Relaxed structures from a DFT study of interstitial Cu at the Lomer edge dislocation in Ge (Fd-3m)

They can include metastable forms and reference structures, such as a clean host or a free molecule. Learned potentials proposed many of the starting structures, and made any amorphous part.

The defect in the dipole's cell (CuGe560, charge -1), relaxed in r2SCAN:
561
Lattice="19.962 -20.1924 -2.0262 19.9653 20.1924 1.9898 0 0 16.0607" pbc="T T T"
Ge 20.083 -18.018 -0.025
Ge 22.179 -16.583 -0.026
Ge 18.246 -16.48 -0.049
Ge 20.494 -12.265 -0.024
Ge 24.488 -12.288 -0.037
Ge 16.585 -12.214 -0.019
Ge 12.656 -12.096 -0.014
Ge 26.546 -10.874 -0.046
Ge 14.657 -10.771 -0.016
Ge 18.555 -10.797 -0.02
Ge 22.496 -10.821 -0.027
Ge 8.646 -6.779 -0.009
Ge 12.636 -6.778 -0.013
Ge 16.509 -6.616 -0.016
Ge 20.378 -6.498 -0.022
Ge 24.404 -6.461 -0.027
Ge 28.543 -6.29 -0.003
Ge 32.642 -6.255 0.009
Ge 10.64 -5.478 -0.01
Ge 6.784 -5.27 -0.008
Ge 14.499 -5.271 -0.014
Ge 18.34 -5.061 -0.017
Ge 22.312 -5.038 -0.02
Ge 26.364 -4.962 -0.019
Ge 34.831 -4.924 -0.007
Ge 9.399 -1.313 -0.01
Ge 11.89 -1.313 -0.011
Ge 5.646 -0.821 -0.006
Ge 15.643 -0.821 -0.017
Ge 1.624 -0.742 -0.001
Ge 19.669 -0.746 -0.019
Ge 23.704 -0.697 -0.019
Ge 37.524 -0.681 -0.037
Ge 27.803 -0.573 -0.009
Ge 33.426 -0.559 0.031
Ge 30.574 -4.706 0.061
Ge 28.516 -7.896 1.944
Ge 36.175 2.316 1.92
Ge 19.753 -19.424 1.988
Ge 22.345 -15.154 1.985
Ge 18.386 -15.104 1.99
Ge 20.413 -13.681 1.988
Ge 24.428 -13.741 1.981
Ge 16.526 -13.58 1.993
Ge 10.641 -9.436 1.997
Ge 14.654 -9.433 1.993
Ge 18.547 -9.406 1.99
Ge 22.483 -9.376 1.981
Ge 26.525 -9.392 1.955
Ge 30.591 -9.338 1.977
Ge 8.629 -8.11 1.999
Ge 12.65 -8.109 1.995
Ge 16.576 -7.986 1.992
Ge 20.471 -7.926 1.987
Ge 24.475 -7.933 1.978
Ge 10.643 -4.177 1.997
Ge 6.879 -3.908 1.999
Ge 14.411 -3.91 1.995
Ge 18.142 -3.644 1.99
Ge 22.09 -3.608 1.989
Ge 26.132 -3.52 1.991
Ge 35.097 -3.472 2.003
Ge 8.876 -2.6 1.999
Ge 12.414 -2.603 1.996
Ge 5.212 -2.217 2.004
Ge 16.078 -2.219 1.992
Ge 20.007 -2.155 1.99
Ge 23.987 -2.121 1.993
Ge 37.243 -2.087 1.981
Ge 28.056 -2.01 2.009
Ge 8.288 1.976 1.998
Ge 13.012 1.975 1.992
Ge 4.132 2.12 2.002
Ge 17.176 2.117 1.989
Ge 21.196 2.16 1.986
Ge 25.148 2.218 1.983
Ge 28.866 2.564 2.002
Ge 32.404 2.601 1.988
Ge 10.649 3.246 1.994
Ge 6.32 3.502 1.997
Ge 14.981 3.501 1.993
Ge 19.092 3.606 1.988
Ge 23.078 3.64 1.985
Ge 26.855 3.875 1.991
Ge 34.408 3.91 1.973
Ge 30.621 4.162 1.985
Ge 8.619 7.829 1.994
Ge 12.667 7.836 1.994
Ge 16.747 7.929 1.992
Ge 20.764 7.919 1.987
Ge 24.67 7.969 1.983
Ge 28.597 8.093 1.98
Ge 10.641 9.343 1.993
Ge 14.677 9.358 1.994
Ge 18.754 9.371 1.989
Ge 22.698 9.391 1.984
Ge 26.593 9.417 1.982
Ge 30.608 9.42 1.978
Ge 24.739 13.578 1.982
Ge 20.864 13.7 1.989
Ge 16.83 13.753 2
Ge 22.905 15.132 1.987
Ge 18.929 15.167 1.997
Ge 30.297 -3.275 2.171
Ge 33.278 -1.846 2.16
Ge 20.083 -18.018 4.001
Ge 22.179 -16.584 3.996
Ge 18.247 -16.48 4.028
Ge 20.495 -12.263 4
Ge 24.493 -12.28 3.991
Ge 16.586 -12.214 4.003
Ge 12.656 -12.095 4.004
Ge 26.554 -10.861 3.989
Ge 14.658 -10.771 4.003
Ge 18.556 -10.796 4.001
Ge 22.497 -10.818 3.995
Ge 8.644 -6.78 4.007
Ge 12.632 -6.779 4.003
Ge 16.501 -6.617 4.002
Ge 20.361 -6.503 3.996
Ge 24.37 -6.478 3.992
Ge 28.393 -6.504 3.989
Ge 32.588 -6.294 3.985
Ge 10.638 -5.478 4.005
Ge 6.783 -5.269 4.007
Ge 14.493 -5.271 4.003
Ge 18.329 -5.062 3.998
Ge 22.29 -5.045 3.995
Ge 26.323 -4.997 3.992
Ge 30.34 -5.001 3.986
Ge 34.829 -4.953 3.982
Cu 31.691 -2.378 3.984
Ge 9.405 -1.312 4.005
Ge 11.893 -1.314 4.004
Ge 5.663 -0.817 4.01
Ge 15.638 -0.819 3.999
Ge 1.661 -0.731 4.013
Ge 19.661 -0.743 3.997
Ge 23.689 -0.69 3.994
Ge 27.757 -0.554 3.992
Ge 37.584 -0.643 3.977
Ge 33.813 -0.312 3.983
Ge 7.883 0.56 4.007
Ge 13.417 0.559 4.001
Ge 3.8 0.706 4.012
Ge 17.512 0.698 3.997
Ge 21.545 0.751 3.994
Ge 25.569 0.828 3.993
Ge 35.875 1.055 3.981
Ge 29.415 1.23 3.987
Ge 31.95 1.273 3.987
Ge 10.647 4.781 4.004
Ge 6.445 4.961 4.007
Ge 14.851 4.964 4.001
Ge 18.914 5.039 3.997
Ge 22.897 5.055 3.994
Ge 26.755 5.25 3.989
Ge 34.483 5.267 3.984
Ge 30.615 5.469 3.987
Ge 8.595 6.312 4.004
Ge 12.694 6.316 4.003
Ge 16.823 6.46 4
Ge 20.859 6.492 3.996
Ge 24.741 6.597 3.99
Ge 28.615 6.764 3.988
Ge 32.612 6.767 3.985
Ge 18.754 10.821 3.997
Ge 22.697 10.787 3.992
Ge 26.593 10.758 3.99
Ge 14.673 10.861 4.003
Ge 24.669 12.206 3.991
Ge 16.754 12.273 3.998
Ge 20.768 12.268 3.994
Ge 12.653 12.377 4.012
Ge 19.163 16.6 4.006
Ge 23.111 16.55 3.994
Ge 21.251 18.046 4.002
Ge 30.302 -3.273 5.801
Ge 33.28 -1.846 5.807
Ge 19.708 -19.433 6.003
Ge 22.345 -15.153 6.006
Ge 18.396 -15.092 6.032
Ge 20.42 -13.671 6.019
Ge 24.428 -13.74 6.003
Ge 16.523 -13.582 6.013
Ge 10.64 -9.437 6.014
Ge 14.652 -9.433 6.012
Ge 18.547 -9.405 6.01
Ge 22.482 -9.376 6.007
Ge 26.524 -9.394 6.024
Ge 30.591 -9.337 5.997
Ge 8.629 -8.111 6.015
Ge 12.649 -8.109 6.012
Ge 16.575 -7.986 6.01
Ge 20.47 -7.926 6.007
Ge 24.475 -7.933 6.007
Ge 28.515 -7.898 6.032
Ge 10.643 -4.176 6.012
Ge 6.879 -3.908 6.015
Ge 14.411 -3.909 6.011
Ge 18.142 -3.643 6.005
Ge 22.092 -3.607 6
Ge 26.135 -3.52 5.991
Ge 35.099 -3.472 5.962
Ge 8.876 -2.599 6.012
Ge 12.414 -2.602 6.012
Ge 5.212 -2.217 6.015
Ge 16.078 -2.218 6.007
Ge 20.008 -2.154 6.005
Ge 23.989 -2.119 5.996
Ge 37.244 -2.088 5.974
Ge 28.061 -2.009 5.974
Ge 8.288 1.975 6.016
Ge 13.012 1.975 6.01
Ge 4.132 2.12 6.023
Ge 17.176 2.117 6.006
Ge 21.196 2.159 6.003
Ge 25.148 2.218 6.002
Ge 36.174 2.316 6.042
Ge 28.865 2.564 5.973
Ge 32.403 2.602 5.986
Ge 10.648 3.246 6.014
Ge 6.319 3.502 6.018
Ge 14.981 3.501 6.01
Ge 19.093 3.605 6.006
Ge 23.078 3.64 6.004
Ge 26.855 3.875 5.987
Ge 34.408 3.91 5.996
Ge 30.62 4.162 5.989
Ge 8.615 7.826 6.014
Ge 12.666 7.835 6.011
Ge 16.747 7.927 6.008
Ge 20.764 7.919 6.003
Ge 24.671 7.97 5.998
Ge 28.598 8.094 5.997
Ge 10.635 9.337 6.013
Ge 14.678 9.354 6.01
Ge 18.754 9.371 6.006
Ge 22.698 9.392 6
Ge 26.594 9.417 5.998
Ge 30.608 9.421 5.995
Ge 24.738 13.577 5.999
Ge 16.826 13.729 6.008
Ge 20.864 13.695 6.004
Ge 22.906 15.133 6.001
Ge 18.928 15.159 6.005
Ge 30.575 -4.706 7.91
Ge 33.427 -0.558 7.937
Ge 20.061 -18.031 8.014
Ge 22.161 -16.589 8.01
Ge 18.184 -16.542 8.014
Ge 20.497 -12.259 8.026
Ge 24.488 -12.288 8.02
Ge 16.581 -12.215 8.021
Ge 12.651 -12.099 8.022
Ge 26.546 -10.874 8.025
Ge 14.653 -10.773 8.02
Ge 18.553 -10.797 8.019
Ge 22.499 -10.817 8.02
Ge 8.645 -6.778 8.022
Ge 12.636 -6.776 8.019
Ge 16.508 -6.614 8.017
Ge 20.378 -6.496 8.012
Ge 24.405 -6.458 8.008
Ge 28.543 -6.29 7.979
Ge 32.643 -6.255 7.961
Ge 10.64 -5.477 8.02
Ge 6.783 -5.269 8.022
Ge 14.499 -5.269 8.018
Ge 18.34 -5.059 8.013
Ge 22.313 -5.036 8.009
Ge 26.366 -4.96 8.001
Ge 34.832 -4.924 7.971
Ge 9.399 -1.313 8.021
Ge 11.889 -1.312 8.02
Ge 5.647 -0.821 8.026
Ge 15.643 -0.82 8.015
Ge 1.625 -0.741 8.028
Ge 19.669 -0.745 8.014
Ge 23.705 -0.697 8.008
Ge 37.525 -0.68 7.992
Ge 27.804 -0.573 7.992
Ge 7.872 0.558 8.024
Ge 13.418 0.558 8.018
Ge 3.776 0.699 8.028
Ge 17.517 0.698 8.014
Ge 21.554 0.748 8.01
Ge 25.588 0.813 8.006
Ge 35.653 0.842 7.984
Ge 29.371 1.277 7.985
Ge 31.872 1.293 7.981
Ge 10.647 4.782 8.022
Ge 6.444 4.962 8.027
Ge 14.851 4.964 8.018
Ge 18.914 5.039 8.013
Ge 22.896 5.056 8.011
Ge 26.758 5.243 7.996
Ge 34.476 5.267 8.003
Ge 30.613 5.461 8
Ge 8.595 6.313 8.026
Ge 12.694 6.316 8.02
Ge 16.823 6.46 8.017
Ge 20.859 6.492 8.012
Ge 24.745 6.593 8.002
Ge 28.615 6.76 8.004
Ge 32.606 6.767 8.002
Ge 18.755 10.821 8.016
Ge 22.697 10.787 8.009
Ge 26.593 10.757 8.007
Ge 14.673 10.861 8.017
Ge 24.67 12.206 8.007
Ge 16.754 12.272 8.018
Ge 20.769 12.268 8.011
Ge 12.653 12.377 8.011
Ge 19.163 16.6 8.006
Ge 23.112 16.551 8.009
Ge 21.251 18.047 8.005
Ge 19.69 -19.441 10.018
Ge 22.335 -15.162 10.022
Ge 18.362 -15.131 10.022
Ge 20.398 -13.697 10.021
Ge 24.419 -13.747 10.022
Ge 16.514 -13.592 10.024
Ge 10.64 -9.435 10.028
Ge 14.654 -9.429 10.025
Ge 18.553 -9.4 10.023
Ge 22.5 -9.36 10.019
Ge 26.569 -9.335 10.009
Ge 30.607 -9.308 10.003
Ge 8.629 -8.11 10.03
Ge 12.65 -8.107 10.026
Ge 16.579 -7.984 10.024
Ge 20.48 -7.921 10.02
Ge 24.495 -7.914 10.017
Ge 28.577 -7.802 10
Ge 10.642 -4.175 10.027
Ge 6.87 -3.907 10.03
Ge 14.416 -3.907 10.026
Ge 18.162 -3.642 10.02
Ge 22.141 -3.601 10.017
Ge 26.255 -3.496 10.01
Ge 34.96 -3.486 9.996
Ge 30.601 -3.228 9.979
Ge 8.87 -2.6 10.028
Ge 12.415 -2.602 10.027
Ge 5.195 -2.22 10.032
Ge 16.09 -2.219 10.022
Ge 20.037 -2.155 10.02
Ge 24.056 -2.113 10.016
Ge 37.158 -2.101 9.996
Ge 28.226 -1.971 10.008
Ge 32.992 -1.958 9.975
Ge 8.28 1.974 10.033
Ge 13.011 1.974 10.026
Ge 4.115 2.115 10.037
Ge 17.177 2.116 10.021
Ge 21.197 2.157 10.018
Ge 25.15 2.212 10.014
Ge 36.08 2.223 10.003
Ge 28.842 2.571 9.997
Ge 32.388 2.576 10
Ge 10.645 3.245 10.03
Ge 6.309 3.499 10.034
Ge 14.98 3.501 10.026
Ge 19.092 3.605 10.022
Ge 23.079 3.637 10.018
Ge 26.841 3.884 10.007
Ge 34.386 3.894 10.004
Ge 30.612 4.151 10.002
Ge 8.619 7.83 10.035
Ge 12.667 7.836 10.029
Ge 16.747 7.929 10.024
Ge 20.764 7.919 10.02
Ge 24.673 7.965 10.012
Ge 28.597 8.088 10.013
Ge 10.641 9.344 10.033
Ge 14.677 9.358 10.025
Ge 18.755 9.371 10.023
Ge 22.7 9.389 10.015
Ge 26.594 9.414 10.014
Ge 30.605 9.419 10.012
Ge 24.739 13.578 10.015
Ge 20.865 13.699 10.018
Ge 16.83 13.752 10.016
Ge 22.906 15.133 10.015
Ge 18.929 15.166 10.013
Ge 20.057 -18.035 12.025
Ge 22.155 -16.596 12.023
Ge 18.183 -16.544 12.027
Ge 20.501 -12.257 12.016
Ge 24.504 -12.267 12.019
Ge 16.583 -12.214 12.027
Ge 12.653 -12.099 12.03
Ge 14.655 -10.773 12.029
Ge 18.556 -10.797 12.026
Ge 22.503 -10.813 12.018
Ge 26.569 -10.835 12.018
Ge 8.645 -6.778 12.037
Ge 12.637 -6.776 12.033
Ge 16.512 -6.612 12.031
Ge 20.387 -6.493 12.026
Ge 24.423 -6.449 12.023
Ge 28.556 -6.295 12.019
Ge 32.656 -6.283 12.015
Ge 10.64 -5.477 12.035
Ge 6.782 -5.269 12.037
Ge 14.501 -5.269 12.033
Ge 18.347 -5.059 12.028
Ge 22.326 -5.035 12.025
Ge 26.392 -4.952 12.022
Ge 34.821 -4.94 12.013
Ge 30.605 -4.75 12.017
Ge 9.398 -1.313 12.036
Ge 11.889 -1.313 12.035
Ge 5.64 -0.823 12.041
Ge 15.646 -0.821 12.03
Ge 1.611 -0.745 12.043
Ge 19.676 -0.747 12.028
Ge 23.716 -0.696 12.025
Ge 37.502 -0.69 12.008
Ge 27.821 -0.561 12.022
Ge 33.398 -0.559 12.013
Ge 7.867 0.556 12.039
Ge 13.419 0.556 12.032
Ge 3.766 0.695 12.043
Ge 17.52 0.697 12.028
Ge 21.56 0.748 12.025
Ge 25.594 0.817 12.023
Ge 35.627 0.827 12.011
Ge 29.365 1.297 12.017
Ge 31.859 1.301 12.017
Ge 10.646 4.783 12.038
Ge 6.44 4.962 12.042
Ge 14.85 4.966 12.034
Ge 18.912 5.04 12.029
Ge 22.896 5.054 12.025
Ge 26.752 5.243 12.02
Ge 34.469 5.252 12.015
Ge 30.61 5.446 12.017
Ge 8.595 6.316 12.041
Ge 12.693 6.32 12.037
Ge 16.821 6.464 12.033
Ge 20.858 6.491 12.028
Ge 24.741 6.594 12.022
Ge 28.615 6.752 12.019
Ge 32.602 6.756 12.016
Ge 18.752 10.829 12.028
Ge 22.698 10.786 12.023
Ge 26.593 10.757 12.021
Ge 14.674 10.877 12.024
Ge 24.669 12.206 12.022
Ge 16.754 12.287 12.026
Ge 20.77 12.27 12.025
Ge 12.662 12.412 12.014
Ge 19.108 16.597 12.025
Ge 23.087 16.551 12.024
Ge 21.213 18.041 12.023
Ge 19.707 -19.434 14.035
Ge 22.342 -15.157 14.023
Ge 18.394 -15.094 14.008
Ge 20.419 -13.674 14.018
Ge 24.425 -13.744 14.017
Ge 16.522 -13.583 14.033
Ge 10.642 -9.437 14.041
Ge 14.656 -9.432 14.037
Ge 18.553 -9.403 14.034
Ge 22.495 -9.369 14.027
Ge 26.567 -9.338 14.03
Ge 30.606 -9.309 14.031
Ge 8.63 -8.111 14.043
Ge 12.652 -8.109 14.039
Ge 16.579 -7.986 14.037
Ge 20.479 -7.924 14.032
Ge 24.49 -7.921 14.027
Ge 28.574 -7.804 14.037
Ge 10.642 -4.176 14.043
Ge 6.87 -3.907 14.045
Ge 14.416 -3.907 14.041
Ge 18.162 -3.642 14.036
Ge 22.141 -3.602 14.033
Ge 26.255 -3.496 14.034
Ge 34.96 -3.485 14.03
Ge 8.871 -2.601 14.043
Ge 12.415 -2.602 14.042
Ge 5.195 -2.22 14.048
Ge 16.09 -2.219 14.037
Ge 20.037 -2.155 14.035
Ge 24.055 -2.113 14.034
Ge 37.158 -2.101 14.019
Ge 28.225 -1.97 14.035
Ge 8.28 1.972 14.045
Ge 13.012 1.973 14.039
Ge 4.114 2.114 14.05
Ge 17.177 2.115 14.035
Ge 21.197 2.156 14.033
Ge 25.149 2.211 14.033
Ge 36.078 2.221 14.021
Ge 28.841 2.57 14.038
Ge 32.387 2.576 14.034
Ge 10.645 3.243 14.042
Ge 6.31 3.497 14.046
Ge 14.98 3.5 14.039
Ge 19.093 3.604 14.036
Ge 23.079 3.636 14.033
Ge 26.841 3.883 14.032
Ge 34.386 3.893 14.025
Ge 30.611 4.15 14.033
Ge 8.625 7.845 14.043
Ge 12.668 7.847 14.041
Ge 16.743 7.938 14.038
Ge 20.762 7.921 14.033
Ge 24.672 7.966 14.031
Ge 28.598 8.088 14.025
Ge 10.646 9.364 14.043
Ge 14.674 9.375 14.04
Ge 18.753 9.377 14.036
Ge 22.699 9.39 14.031
Ge 26.595 9.414 14.027
Ge 30.606 9.418 14.023
Ge 24.736 13.579 14.028
Ge 16.829 13.749 14.038
Ge 20.862 13.7 14.033
Ge 22.901 15.133 14.031
Ge 18.923 15.164 14.035
Ge 30.601 -3.227 14.054
Ge 32.992 -1.957 14.053
Ge 13.418 0.557 16.046
Ge 17.517 0.697 16.043
Ge 21.554 0.748 16.04
Ge 25.588 0.813 16.041
Ge 35.653 0.841 16.039
Ge 10.648 4.783 16.047
Ge 6.445 4.963 16.049
Ge 14.85 4.966 16.045
Ge 18.912 5.041 16.041
Ge 22.895 5.056 16.038
Ge 26.758 5.243 16.043
Ge 34.475 5.266 16.026
Ge 30.612 5.46 16.035
Ge 8.598 6.316 16.046
Ge 12.694 6.32 16.046
Ge 16.821 6.464 16.043
Ge 20.858 6.492 16.04
Ge 24.744 6.592 16.04
Ge 28.615 6.759 16.035
Ge 32.606 6.766 16.029
Ge 18.752 10.829 16.045
Ge 22.696 10.788 16.038
Ge 26.593 10.757 16.034
Ge 24.67 12.206 16.036
Ge 20.768 12.271 16.041
Ge 19.108 16.596 16.046
Ge 23.087 16.551 16.04
Ge 21.213 18.041 16.042
Ge 7.872 0.557 16.053
Ge 3.775 0.698 16.058
Ge 29.371 1.277 16.051
Ge 31.872 1.294 16.053
Ge 14.673 10.877 16.056
Ge 16.753 12.287 16.05
Ge 12.661 12.412 16.069
